Relaxed crystal structures

YFeNi4 (Cmmm), relaxed in r2SCAN:
{"group": "Cmmm", "cell": {"a": 4.982, "b": 8.288, "c": 3.955}, "sites": [["Y", "2a", 0, 0, 0], ["Ni", "4i", 0, 0.3353, 0], ["Fe", "2c", 0.5, 0, 0.5], ["Ni", "4f", 0.25, 0.25, 0.5]]}

FeNi2Rh3 (Cmmm), relaxed in r2SCAN:
{"group": "Cmmm", "cell": {"a": 3.75, "b": 11.238, "c": 3.605}, "sites": [["Fe", "2a", 0, 0, 0], ["Ni", "4i", 0, 0.3327, 0], ["Rh", "2c", 0.5, 0, 0.5], ["Rh", "4j", 0, 0.1688, 0.5]]}

FeNi2Pd3 (Cmmm), relaxed in r2SCAN:
{"group": "Cmmm", "cell": {"a": 3.816, "b": 11.392, "c": 3.628}, "sites": [["Fe", "2a", 0, 0, 0], ["Ni", "4i", 0, 0.3361, 0], ["Pd", "2c", 0.5, 0, 0.5], ["Pd", "4j", 0, 0.1677, 0.5]]}

FeNi4Al (P4/mmm), relaxed in r2SCAN:
{"group": "P4/mmm", "cell": {"a": 3.546, "c": 10.521}, "sites": [["Ni", "2f", 0, 0.5, 0], ["Al", "2g", 0, 0, 0.166], ["Ni", "2h", 0.5, 0.5, 0.1651], ["Ni", "4i", 0, 0.5, 0.3333], ["Fe", "1b", 0, 0, 0.5], ["Fe", "1d", 0.5, 0.5, 0.5]]}

Ni2FeGa (P4/mmm), relaxed in r2SCAN:
{"group": "P4/mmm", "cell": {"a": 3.696, "c": 3.413}, "sites": [["Ga", "1a", 0, 0, 0], ["Fe", "1c", 0.5, 0.5, 0], ["Ni", "2e", 0, 0.5, 0.5]]}

Fe2Ni3Al (P4/mmm), relaxed in r2SCAN:
{"group": "P4/mmm", "cell": {"a": 3.652, "c": 10.281}, "sites": [["Ni", "2f", 0, 0.5, 0], ["Al", "2g", 0, 0, 0.1664], ["Fe", "2h", 0.5, 0.5, 0.1679], ["Ni", "4i", 0, 0.5, 0.3313], ["Fe", "1b", 0, 0, 0.5], ["Fe", "1d", 0.5, 0.5, 0.5]]}
